Relaxed structures from a DFT study of a vacancy of O at the 180° domain wall on (010) in polar orthorhombic (Pca21) Hf0.5Zr0.5O2

They can include metastable forms and reference structures, such as a clean host or a free molecule. Learned potentials proposed many of the starting structures, and made any amorphous part.

The defect with the wall at one place (Hf28O111Zr28, charge +1, net moment 1 μB), relaxed in r2SCAN+rVV10:
167
Lattice="5.0629 5.2509 0 -5.0629 5.2509 0 0.001 0.0001 35.2089" pbc="T T T"
O -1.253 1.365 0.222
O -3.801 6.504 0.226
O 1.262 6.503 0.227
O -1.253 6.616 0.223
Hf 0.036 2.801 1.167
Zr -2.496 5.07 1.175
Zr 2.566 5.07 1.175
Hf 0.037 8.052 1.168
O -3.147 3.265 2.107
O 1.915 3.265 2.107
O -0.607 4.558 2.135
O -0.606 9.809 2.135
O -0.601 1.929 2.885
O -3.145 5.897 2.91
O 1.918 5.897 2.91
O -0.601 7.18 2.885
Hf 0.05 0.171 3.866
Hf 0.05 5.422 3.866
Zr -2.481 7.702 3.861
Zr 2.582 7.702 3.861
O -1.209 3.863 4.816
O -3.755 4.007 4.814
O 1.308 4.007 4.814
O -1.209 9.115 4.816
O 1.307 1.382 5.239
O -1.209 6.489 5.236
O 3.854 6.489 5.236
O 1.307 6.633 5.239
Hf 0.05 2.799 6.188
Zr -2.482 5.079 6.196
Zr 2.581 5.079 6.196
Hf 0.05 8.05 6.188
O -3.147 3.274 7.143
O 1.916 3.274 7.143
O -0.602 4.559 7.167
O -0.602 9.81 7.167
O -0.611 1.937 7.917
O -3.151 5.896 7.946
O 1.912 5.896 7.946
O -0.611 7.188 7.918
Hf 0.032 0.182 8.887
Hf 0.032 5.433 8.887
Zr -2.501 7.702 8.882
Zr 2.562 7.701 8.882
O 1.257 3.886 9.827
O -1.259 4 9.828
O 3.804 4 9.829
O 1.258 9.137 9.827
O 1.284 1.378 10.274
O -1.231 6.508 10.278
O 3.832 6.508 10.278
O 1.284 6.628 10.275
Hf -0.01 2.809 11.193
Zr -2.54 5.079 11.198
Zr 2.523 5.079 11.198
Hf -0.01 8.059 11.194
O -1.885 3.278 12.161
O 0.636 4.56 12.19
O -1.886 8.529 12.161
O 0.636 9.81 12.19
O 0.616 1.939 12.934
O 0.613 7.191 12.935
O -1.906 5.901 12.961
O 3.158 5.903 12.959
Hf -0.041 0.181 13.891
Hf -0.042 5.428 13.893
Zr -2.574 7.71 13.883
Zr 2.49 7.711 13.883
O 1.222 3.864 14.874
O -1.293 4.018 14.876
O 3.77 4.019 14.872
O 1.224 9.121 14.876
O -1.306 1.401 15.284
O -3.854 6.488 15.288
O 1.21 6.49 15.283
O -1.308 6.65 15.289
Hf -0.038 2.8 16.224
Zr -2.571 5.092 16.227
Zr 2.492 5.092 16.222
Hf -0.041 8.057 16.212
O -1.873 3.305 17.226
O 0.639 4.545 17.24
O -1.875 8.555 17.224
O 0.643 9.79 17.255
O 0.622 7.178 17.944
O 0.628 1.926 17.963
O -1.907 5.919 17.984
O 3.17 5.919 17.965
Hf -0.058 0.181 18.925
Hf -0.056 5.439 18.907
Zr -2.583 7.725 18.913
Zr 2.455 7.715 18.901
O 1.202 3.878 19.9
O -1.3 4.032 19.923
O 3.751 4.041 19.928
O 1.21 9.12 19.932
O -1.343 1.417 20.293
O 1.183 6.469 20.315
O -1.325 6.673 20.313
O 1.171 1.268 20.372
Hf -0.093 2.839 21.184
Zr -2.59 5.114 21.291
Zr 2.483 5.092 21.271
Hf -0.048 8.046 21.27
O -1.857 3.319 22.274
O 0.684 4.42 22.339
O -4.405 4.583 22.311
O -1.846 8.569 22.288
O 0.661 7.128 22.949
O -1.876 5.952 22.994
O 3.257 5.953 22.964
Hf 4.964 5.319 24.023
Hf -0.051 5.396 23.986
Zr -2.517 7.727 24.011
Zr 2.487 7.7 23.974
O 1.19 3.8 24.947
O -1.332 4.031 24.949
O 3.733 4.011 24.976
O 1.184 9.044 24.965
O -3.862 6.45 25.179
O -1.312 1.381 25.346
O 1.207 6.433 25.328
O -1.303 6.643 25.36
Hf -0.069 2.781 26.327
Zr -2.599 5.079 26.34
Zr 2.458 5.077 26.379
Hf -0.038 8.008 26.366
O -1.887 3.29 27.289
O 0.634 4.521 27.322
O -1.873 8.534 27.301
O 0.633 9.785 27.304
O 0.685 1.87 27.96
O -1.854 5.911 28.026
O 3.204 5.92 28.041
O 0.677 7.133 28.015
Hf -0.03 0.154 29.038
Hf -0.033 5.402 29.048
Zr -2.561 7.695 29.032
Zr 2.506 7.705 29.044
O 1.214 3.838 29.975
O -1.302 4.012 29.981
O 3.763 4.012 29.977
O 1.214 9.094 29.974
O -1.281 1.381 30.385
O -3.835 6.474 30.373
O 1.232 6.475 30.389
O -1.286 6.629 30.385
Hf -0.034 2.79 31.374
Zr -2.571 5.072 31.383
Zr 2.498 5.069 31.38
Hf -0.036 8.04 31.371
O -1.899 3.264 32.302
O 0.622 4.552 32.327
O -1.898 8.513 32.302
O 0.62 9.803 32.326
O 0.648 1.919 33.069
O -1.877 5.893 33.1
O 3.186 5.894 33.098
O 0.643 7.173 33.073
Hf -0.004 0.172 34.071
Hf -0.003 5.423 34.07
Zr -2.533 7.695 34.067
Zr 2.528 7.695 34.066
O -1.225 3.874 34.984
O -3.772 3.995 34.986
O 1.291 3.994 34.986
O -1.225 9.125 34.985

The defect with the wall at one place (Hf28O111Zr28, charge +1, net moment 1 μB), relaxed in r2SCAN+rVV10:
167
Lattice="5.0629 5.2509 0 -5.0629 5.2509 0 0.001 0.0001 35.2089" pbc="T T T"
O -1.221 1.378 0.223
O -3.769 6.509 0.227
O 1.294 6.508 0.227
O -1.221 6.629 0.223
Hf 0.073 2.809 1.141
Zr -2.46 5.08 1.147
Zr 2.603 5.08 1.147
Hf 0.073 8.06 1.143
O -3.114 3.279 2.11
O 1.948 3.279 2.11
O -0.572 4.561 2.139
O -0.573 9.811 2.139
O -0.552 1.94 2.882
O -3.094 5.904 2.908
O 1.97 5.902 2.91
O -0.55 7.192 2.884
Hf 0.105 0.182 3.839
Hf 0.106 5.429 3.841
Zr -2.426 7.712 3.833
Zr 2.638 7.711 3.832
O -1.159 3.866 4.823
O -3.706 4.021 4.821
O 1.357 4.019 4.825
O -1.16 9.122 4.825
O -1.145 1.238 5.237
O -1.146 6.491 5.232
O -3.693 6.653 5.233
O 1.371 6.651 5.237
Hf 0.102 2.801 6.173
Zr -2.428 5.094 6.171
Zr 2.635 5.093 6.176
Hf 0.104 8.058 6.162
O -3.125 3.305 7.173
O 1.937 3.306 7.175
O -0.576 4.546 7.189
O -0.579 9.792 7.204
O -0.565 1.928 7.912
O -3.107 5.921 7.914
O 1.971 5.921 7.933
O -0.559 7.18 7.893
Zr -2.392 7.716 8.85
Hf 0.121 0.183 8.874
Hf 0.119 5.441 8.857
Zr 2.646 7.726 8.862
O -1.139 3.879 9.849
O -3.688 4.043 9.877
O 1.363 4.034 9.872
O -1.147 9.122 9.881
O -3.656 6.67 10.241
O -1.108 1.269 10.321
O -1.12 6.47 10.264
O 1.388 6.674 10.262
Hf 0.155 2.841 11.133
Zr -2.42 5.094 11.221
Zr 2.652 5.116 11.24
Hf 0.11 8.048 11.219
O -3.156 3.32 12.238
O 1.918 3.321 12.223
O -0.624 4.42 12.289
O -0.597 9.835 12.261
O -3.197 5.955 12.913
O 1.938 5.954 12.943
O -0.6 7.128 12.898
Hf 0.112 5.398 13.935
Zr -2.426 7.701 13.923
Hf -4.903 5.321 13.972
Zr 2.578 7.728 13.959
O -1.129 3.802 14.896
O -3.673 4.013 14.925
O 1.393 4.031 14.898
O -1.124 9.046 14.914
O -1.14 1.201 15.129
O -1.146 6.434 15.277
O -3.69 6.633 15.295
O 1.364 6.644 15.309
Hf 0.129 2.782 16.276
Zr -2.398 5.078 16.328
Zr 2.659 5.08 16.29
Hf 0.098 8.009 16.315
O -3.13 3.283 17.25
O 1.947 3.291 17.238
O -0.574 4.521 17.271
O -0.573 9.786 17.253
O -0.624 1.87 17.909
O -3.144 5.921 17.99
O 1.914 5.912 17.976
O -0.617 7.134 17.963
Hf 0.09 0.155 18.988
Hf 0.094 5.403 18.998
Zr -2.445 7.705 18.993
Zr 2.622 7.696 18.98
O -1.153 3.838 19.924
O -3.702 4.012 19.925
O 1.363 4.012 19.929
O -1.153 9.095 19.923
O -1.167 1.224 20.322
O -1.171 6.476 20.338
O -3.721 6.633 20.334
O 1.347 6.63 20.334
Hf 0.095 2.79 21.323
Zr -2.437 5.07 21.329
Zr 2.631 5.073 21.332
Hf 0.097 8.04 21.32
O -3.103 3.263 22.251
O 1.96 3.265 22.251
O -0.561 4.552 22.276
O -0.559 9.804 22.275
O -0.587 1.919 23.018
O -3.124 5.894 23.046
O 1.939 5.893 23.048
O -0.582 7.174 23.021
Hf 0.066 0.172 24.02
Hf 0.065 5.424 24.019
Zr -2.467 7.695 24.015
Zr 2.595 7.695 24.016
O 1.287 3.874 24.933
O -1.229 3.995 24.935
O 3.834 3.995 24.935
O 1.287 9.125 24.933
O -1.201 1.253 25.384
O 1.314 1.365 25.38
O -1.201 6.503 25.384
O 1.314 6.616 25.381
Hf 0.025 2.801 26.325
Zr -2.505 5.07 26.333
Zr 2.558 5.07 26.333
Hf 0.025 8.052 26.326
O -1.853 3.265 27.265
O -4.394 4.558 27.293
O 0.668 4.558 27.293
O -1.853 8.516 27.264
O 0.664 1.929 28.042
O 0.663 7.18 28.043
O -1.856 5.897 28.068
O 3.207 5.897 28.068
Hf 0.013 0.172 29.024
Hf 0.013 5.422 29.024
Zr -2.519 7.702 29.019
Zr 2.544 7.702 29.019
O 1.272 3.864 29.974
O -1.245 4.007 29.972
O 3.818 4.007 29.971
O 1.272 9.115 29.974
O -1.244 1.382 30.396
O -3.791 6.49 30.394
O 1.272 6.489 30.394
O -1.244 6.633 30.397
Hf 0.014 2.799 31.346
Hf 0.014 8.05 31.346
Zr -2.518 5.079 31.354
Zr 2.545 5.079 31.354
O -1.853 3.275 32.301
O 0.665 4.559 32.325
O -1.853 8.526 32.301
O 0.666 9.81 32.325
O 0.675 1.937 33.075
O -1.848 5.896 33.103
O 3.215 5.896 33.103
O 0.675 7.188 33.075
Hf 0.032 0.182 34.045
Hf 0.032 5.434 34.045
Zr -2.498 7.702 34.039
Zr 2.564 7.702 34.04
O -1.193 3.886 34.985
O -3.74 4 34.986
O 1.323 4 34.986
O -1.194 9.137 34.985

The defect with the wall at one place (Hf28O111Zr28, charge +1, net moment 1 μB), relaxed in r2SCAN+rVV10:
167
Lattice="5.0629 5.2509 0 -5.0629 5.2509 0 0.001 0.0001 35.2089" pbc="T T T"
O -1.263 1.372 0.225
O -3.81 6.506 0.228
O 1.252 6.506 0.228
O -1.263 6.623 0.225
Hf 0.028 2.805 1.157
Zr -2.505 5.074 1.163
Zr 2.558 5.074 1.163
Hf 0.028 8.056 1.157
O 1.905 3.271 2.109
O -0.617 4.56 2.137
O 1.905 8.522 2.109
O -0.617 9.811 2.137
O -0.606 1.936 2.887
O -3.149 5.899 2.912
O 1.913 5.899 2.912
O -0.606 7.187 2.887
Zr -2.487 7.706 3.849
Zr 2.576 7.705 3.849
Hf 0.044 0.176 3.855
Hf 0.044 5.428 3.855
O -1.219 3.869 4.818
O -3.765 4.01 4.816
O 1.298 4.011 4.815
O -1.219 9.119 4.818
O 1.304 1.387 5.24
O -1.213 6.492 5.238
O 3.85 6.493 5.238
O 1.304 6.638 5.241
Hf 0.042 2.803 6.176
Zr -2.49 5.083 6.184
Zr 2.573 5.084 6.185
Hf 0.042 8.053 6.178
O -3.156 3.281 7.145
O 1.908 3.28 7.144
O -0.611 4.56 7.17
O -0.61 9.811 7.169
O -0.614 1.943 7.918
O -3.155 5.899 7.948
O 1.909 5.897 7.949
O -0.614 7.193 7.92
Hf 0.028 0.188 8.875
Hf 0.028 5.436 8.878
Zr -2.507 7.704 8.87
Zr 2.559 7.706 8.87
O 1.253 3.888 9.827
O -1.261 4.001 9.833
O 3.801 4.002 9.829
O 1.255 9.145 9.829
O 1.281 1.383 10.28
O -1.235 6.51 10.282
O 3.829 6.511 10.277
O 1.281 6.637 10.275
Hf -0.015 2.811 11.188
Zr -2.546 5.084 11.19
Zr 2.517 5.085 11.184
Hf -0.017 8.068 11.176
O -1.887 3.286 12.168
O 0.627 4.565 12.183
O -1.889 8.535 12.165
O 0.63 9.811 12.198
O 0.608 1.944 12.948
O 3.15 5.905 12.95
O 0.6 7.197 12.93
O -1.927 5.904 12.969
Hf -0.054 0.186 13.889
Hf -0.053 5.444 13.872
Zr -2.579 7.722 13.878
Zr 2.459 7.711 13.866
O 1.208 3.885 14.856
O -1.295 4.026 14.88
O 3.758 4.034 14.885
O 1.216 9.127 14.889
O 1.18 1.273 15.338
O -1.335 1.412 15.26
O 1.191 6.473 15.282
O -1.317 6.668 15.281
Hf -0.086 2.842 16.143
Zr 2.491 5.09 16.232
Hf -0.04 8.048 16.231
Zr -2.583 5.114 16.251
O -1.852 3.319 17.233
O -1.84 8.57 17.248
O 0.691 4.419 17.3
O -4.401 4.584 17.27
O 3.259 5.952 17.926
O 0.662 7.129 17.912
O -1.874 5.951 17.956
Hf -0.047 5.396 18.947
Zr 2.491 7.701 18.935
Hf 4.968 5.319 18.984
Zr -2.513 7.727 18.971
O 1.194 3.801 19.908
O -1.328 4.03 19.91
O 3.737 4.011 19.936
O 1.188 9.045 19.925
O -3.858 6.451 20.14
O -1.308 1.381 20.306
O 1.211 6.433 20.288
O -1.3 6.644 20.321
Hf -0.065 2.781 21.288
Zr -2.595 5.08 21.301
Zr 2.462 5.078 21.339
Hf -0.034 8.008 21.326
O -1.882 3.292 22.251
O 0.639 4.519 22.285
O -1.867 8.535 22.264
O 0.639 9.784 22.267
O 0.687 1.868 22.918
O -1.851 5.913 22.985
O 3.207 5.922 23
O 0.68 7.132 22.974
Hf -0.032 0.153 23.999
Hf -0.035 5.401 24.009
Zr -2.563 7.698 23.992
Zr 2.504 7.706 24.004
O 1.21 3.833 24.942
O -1.306 4.017 24.948
O 3.76 4.017 24.944
O 1.211 9.09 24.942
O -1.282 1.389 25.342
O -3.837 6.468 25.33
O 1.23 6.469 25.346
O -1.287 6.637 25.341
Hf -0.034 2.786 26.339
Zr -2.571 5.077 26.347
Zr 2.498 5.074 26.345
Hf -0.036 8.036 26.336
O -1.875 3.281 27.287
O 0.648 4.534 27.314
O -1.874 8.529 27.287
O 0.646 9.785 27.312
O 0.664 1.898 28.012
O -1.86 5.913 28.041
O 3.204 5.914 28.039
O 0.658 7.153 28.016
Hf -0.025 0.162 29.034
Hf -0.024 5.413 29.034
Zr -2.556 7.703 29.029
Zr 2.505 7.703 29.028
O 1.225 3.85 29.979
O -1.292 4.012 29.977
O 3.771 4.012 29.977
O 1.224 9.102 29.979
O -1.284 1.382 30.389
O -3.831 6.481 30.387
O 1.232 6.481 30.388
O -1.284 6.633 30.39
Hf -0.032 2.795 31.361
Zr -2.563 5.075 31.369
Zr 2.5 5.075 31.369
Hf -0.031 8.045 31.361
O -1.897 3.269 32.303
O 0.622 4.556 32.328
O -1.897 8.52 32.303
O 0.622 9.807 32.328
O 0.638 1.928 33.074
O -1.885 5.895 33.103
O 3.178 5.895 33.102
O 0.638 7.179 33.074
Hf -0.01 0.177 34.059
Hf -0.01 5.428 34.059
Zr -2.541 7.699 34.054
Zr 2.522 7.699 34.054
O -1.235 3.88 34.986
O -3.782 3.997 34.988
O 1.281 3.997 34.988
O -1.235 9.131 34.986

The defect with the wall at one place (Hf28O111Zr28, charge +1, net moment 1 μB), relaxed in r2SCAN+rVV10:
167
Lattice="5.0629 5.2509 0 -5.0629 5.2509 0 0.001 0.0001 35.2089" pbc="T T T"
O -1.266 1.373 0.224
O -3.814 6.508 0.228
O 1.249 6.508 0.228
O -1.266 6.624 0.224
Hf 0.024 2.806 1.157
Zr -2.509 5.077 1.164
Zr 2.554 5.077 1.164
Hf 0.024 8.057 1.157
O 1.898 3.275 2.111
O -0.624 4.56 2.139
O 1.898 8.526 2.111
O -0.624 9.811 2.139
O -0.613 1.938 2.885
O -3.156 5.902 2.91
O 1.907 5.902 2.91
O -0.613 7.189 2.885
Zr -2.491 7.709 3.848
Zr 2.572 7.709 3.849
Hf 0.04 0.178 3.855
Hf 0.04 5.429 3.855
O -1.224 3.867 4.824
O -3.77 4.018 4.822
O 1.293 4.018 4.822
O -1.224 9.118 4.824
O 1.298 1.397 5.237
O -1.218 6.489 5.234
O 3.845 6.489 5.235
O 1.298 6.649 5.237
Hf 0.033 2.802 6.181
Zr -2.499 5.09 6.188
Zr 2.564 5.091 6.189
Hf 0.032 8.052 6.181
O 1.872 3.3 7.168
O -0.649 4.545 7.195
O 1.871 8.552 7.169
O -0.647 9.797 7.194
O -0.64 1.929 7.903
O -3.184 5.921 7.929
O 1.88 5.92 7.928
O -0.643 7.179 7.902
Hf 0.034 0.181 8.879
Hf 0.033 5.431 8.879
Zr -2.498 7.715 8.872
Zr 2.567 7.718 8.872
O -1.233 3.871 9.866
O -3.776 4.027 9.861
O 1.285 4.023 9.859
O -1.23 9.122 9.861
O 1.3 1.399 10.279
O -1.216 6.495 10.273
O 3.847 6.495 10.273
O 1.299 6.654 10.271
Hf 0.033 2.807 11.211
Zr -2.498 5.095 11.219
Zr 2.565 5.091 11.207
Hf 0.034 8.061 11.202
O -3.173 3.297 12.189
O 1.899 3.29 12.188
O -0.628 4.563 12.212
O -0.625 9.818 12.217
O -0.621 1.949 12.962
O -3.16 5.905 13.01
O 1.888 5.914 12.97
O -0.627 7.207 12.952
Hf 0.023 0.184 13.911
Hf 0.019 5.456 13.897
Zr -2.509 7.716 13.907
Zr 2.536 7.699 13.896
O 1.24 3.909 14.849
O -1.263 4.003 14.872
O 3.794 4.002 14.88
O 1.25 9.143 14.884
O -1.237 6.514 15.314
O 3.815 6.507 15.3
O 1.275 6.622 15.314
O 1.269 1.413 15.366
Hf -0.061 2.85 16.145
Zr 2.523 5.073 16.234
Hf -0.012 8.053 16.235
Zr -2.554 5.1 16.253
O -1.87 3.287 17.21
O -4.421 4.606 17.248
O -1.858 8.539 17.225
O 0.671 4.438 17.28
O 0.632 7.149 17.946
O -1.894 5.925 17.985
O 3.218 5.918 17.966
Zr 2.497 7.692 18.942
Hf 4.975 5.322 18.986
Hf -0.039 5.398 18.954
Zr -2.499 7.718 18.977
O 1.208 3.806 19.899
O -1.316 4.018 19.906
O 3.753 4 19.933
O 1.2 9.054 19.921
O -3.849 6.458 20.146
O -1.296 1.373 20.315
O 1.222 6.438 20.3
O -1.288 6.633 20.332
Hf -0.052 2.781 21.286
Zr -2.584 5.075 21.301
Zr 2.474 5.073 21.338
Hf -0.022 8.008 21.327
O -1.875 3.288 22.249
O 0.646 4.519 22.281
O -1.862 8.531 22.261
O 0.645 9.784 22.266
O 0.69 1.869 22.922
O -1.85 5.908 22.99
O 3.209 5.918 23.003
O 0.681 7.133 22.979
Hf -0.025 0.152 24
Hf -0.029 5.399 24.009
Zr -2.557 7.695 23.992
Zr 2.51 7.704 24.004
O 1.216 3.833 24.941
O -1.3 4.015 24.948
O 3.765 4.015 24.944
O 1.217 9.089 24.942
O -1.277 1.387 25.343
O -3.831 6.467 25.331
O 1.236 6.468 25.347
O -1.282 6.634 25.343
Hf -0.029 2.785 26.339
Zr -2.566 5.075 26.348
Zr 2.502 5.072 26.345
Hf -0.031 8.035 26.336
O -1.871 3.28 27.287
O 0.652 4.533 27.314
O -1.871 8.528 27.287
O 0.649 9.785 27.312
O 0.666 1.898 28.012
O -1.858 5.913 28.041
O 3.206 5.914 28.039
O 0.661 7.153 28.017
Hf -0.023 0.161 29.034
Hf -0.023 5.413 29.034
Zr -2.555 7.703 29.029
Zr 2.506 7.703 29.028
O 1.226 3.85 29.979
O -1.291 4.013 29.977
O 3.772 4.013 29.977
O 1.226 9.102 29.979
O -1.283 1.383 30.389
O -3.83 6.481 30.388
O 1.233 6.481 30.389
O -1.283 6.633 30.39
Hf -0.032 2.795 31.36
Zr -2.562 5.075 31.369
Zr 2.5 5.075 31.369
Hf -0.031 8.046 31.361
O -1.897 3.269 32.303
O 0.621 4.557 32.328
O -1.897 8.521 32.303
O 0.621 9.808 32.328
O 0.636 1.929 33.074
O -1.887 5.896 33.102
O 3.176 5.897 33.102
O 0.636 7.18 33.074
Hf -0.013 0.178 34.059
Hf -0.013 5.429 34.059
Zr -2.543 7.7 34.054
Zr 2.52 7.7 34.054
O -1.238 3.882 34.986
O -3.784 3.999 34.988
O 1.279 3.999 34.989
O -1.238 9.133 34.986

The defect with the wall at one place (Hf28O111Zr28, charge +1, net moment 1 μB), relaxed in r2SCAN+rVV10:
167
Lattice="5.0629 5.2509 0 -5.0629 5.2509 0 0.001 0.0001 35.2089" pbc="T T T"
O -1.21 1.371 0.22
O -3.758 6.506 0.224
O 1.305 6.506 0.224
O -1.21 6.622 0.22
Hf 0.081 2.804 1.153
Zr -2.452 5.075 1.159
Zr 2.611 5.075 1.159
Hf 0.081 8.055 1.153
O -3.107 3.273 2.107
O 1.956 3.273 2.107
O -0.566 4.558 2.136
O -0.566 9.809 2.136
O -0.553 1.934 2.881
O -3.096 5.9 2.907
O 1.967 5.9 2.907
O -0.553 7.185 2.881
Zr -2.43 7.707 3.844
Zr 2.633 7.707 3.844
Hf 0.102 0.175 3.851
Hf 0.101 5.426 3.851
O -1.161 3.864 4.821
O -3.707 4.016 4.819
O 1.355 4.016 4.819
O -1.161 9.115 4.822
O -1.155 1.234 5.231
O -1.155 6.485 5.231
O -3.702 6.646 5.233
O 1.361 6.645 5.233
Hf 0.096 2.799 6.177
Zr -2.435 5.088 6.184
Zr 2.628 5.087 6.184
Hf 0.096 8.049 6.178
O -3.129 3.298 7.167
O 1.933 3.298 7.167
O -0.586 4.54 7.194
O -0.586 9.791 7.194
O -0.576 1.922 7.896
O -3.117 5.919 7.923
O 1.947 5.917 7.925
O -0.574 7.173 7.898
Hf 0.105 0.178 8.874
Hf 0.106 5.425 8.876
Zr -2.426 7.715 8.867
Zr 2.638 7.714 8.867
O -1.158 3.859 9.864
O -3.705 4.027 9.862
O 1.359 4.026 9.866
O -1.159 9.116 9.866
O -1.142 1.234 10.269
O -1.142 6.487 10.265
O -3.69 6.657 10.265
O 1.374 6.655 10.269
Hf 0.103 2.8 11.211
Zr -2.426 5.094 11.21
Zr 2.636 5.094 11.214
Hf 0.106 8.057 11.2
O -3.123 3.304 12.21
O 1.938 3.305 12.212
O -0.574 4.547 12.224
O -0.579 9.792 12.241
O -0.569 1.928 12.95
O -0.564 7.181 12.933
O -3.111 5.92 12.954
O 1.964 5.921 12.97
Hf 0.113 0.183 13.912
Hf 0.111 5.442 13.895
Zr -2.4 7.714 13.889
Zr 2.637 7.723 13.901
O -1.149 3.886 14.875
O -3.699 4.034 14.907
O 1.356 4.028 14.898
O -1.156 9.127 14.914
O -1.128 6.479 15.311
O -3.666 6.658 15.285
O 1.378 6.663 15.306
O -1.121 1.277 15.356
Hf 0.149 2.847 16.16
Zr -2.428 5.087 16.253
Zr 2.647 5.112 16.276
Hf 0.104 8.052 16.253
O -3.117 3.291 17.238
O 1.951 3.297 17.224
O -0.588 4.447 17.292
O -0.563 9.859 17.268
O -3.169 5.917 17.986
O 1.947 5.922 18.013
O -0.584 7.163 17.967
Hf -4.955 5.342 19.013
Hf 0.058 5.417 18.976
Zr -2.478 7.691 18.959
Zr 2.524 7.721 18.997
O 1.274 3.867 19.889
O -1.249 3.988 19.889
O 3.825 3.977 19.917
O 1.262 9.115 19.917
O -1.186 1.274 20.183
O -1.206 6.491 20.336
O -3.749 6.603 20.341
O 1.304 6.613 20.361
Hf 0.025 2.795 21.29
Zr -2.497 5.071 21.325
Zr 2.55 5.066 21.286
Hf -0.007 8.028 21.332
O -1.849 3.251 22.216
O 0.676 4.548 22.249
O -1.866 8.51 22.235
O 0.67 9.795 22.256
O 0.677 1.914 22.989
O -1.838 5.894 23.025
O 3.238 5.912 22.973
O 0.666 7.163 23.013
Hf 0.015 0.163 23.996
Hf 0.018 5.404 24.008
Zr -2.522 7.698 24.006
Zr 2.545 7.699 23.996
O 1.261 3.845 24.941
O -1.255 4.005 24.934
O 3.807 4.011 24.931
O 1.264 9.097 24.937
O -1.24 1.38 25.336
O -3.786 6.472 25.346
O 1.284 6.469 25.346
O -1.235 6.628 25.352
Hf 0.012 2.784 26.334
Zr -2.517 5.072 26.342
Zr 2.549 5.072 26.343
Hf 0.017 8.037 26.331
O -1.828 3.276 27.28
O -4.37 4.535 27.307
O 0.692 4.533 27.308
O -1.826 8.527 27.28
O 0.705 1.902 28.013
O -1.817 5.909 28.042
O 3.251 5.912 28.038
O 0.706 7.152 28.011
Hf 0.026 0.161 29.031
Hf 0.024 5.412 29.029
Zr -2.507 7.702 29.025
Zr 2.555 7.702 29.026
O 1.275 3.85 29.974
O -1.242 4.01 29.972
O 3.821 4.011 29.971
O 1.275 9.101 29.975
O -1.233 1.381 30.386
O -3.78 6.481 30.385
O 1.283 6.481 30.384
O -1.233 6.632 30.387
Hf 0.02 2.794 31.356
Zr -2.512 5.074 31.366
Zr 2.551 5.074 31.365
Hf 0.019 8.045 31.357
O -1.845 3.268 32.299
O -4.39 4.555 32.324
O 0.673 4.555 32.324
O -1.846 8.519 32.299
O 0.689 1.928 33.07
O -1.834 5.894 33.099
O 3.229 5.894 33.099
O 0.689 7.179 33.07
Hf 0.042 0.177 34.055
Hf 0.042 5.428 34.055
Zr -2.488 7.698 34.05
Zr 2.575 7.698 34.05
O -1.182 3.88 34.983
O -3.729 3.997 34.984
O 1.334 3.997 34.985
O -1.182 9.131 34.983
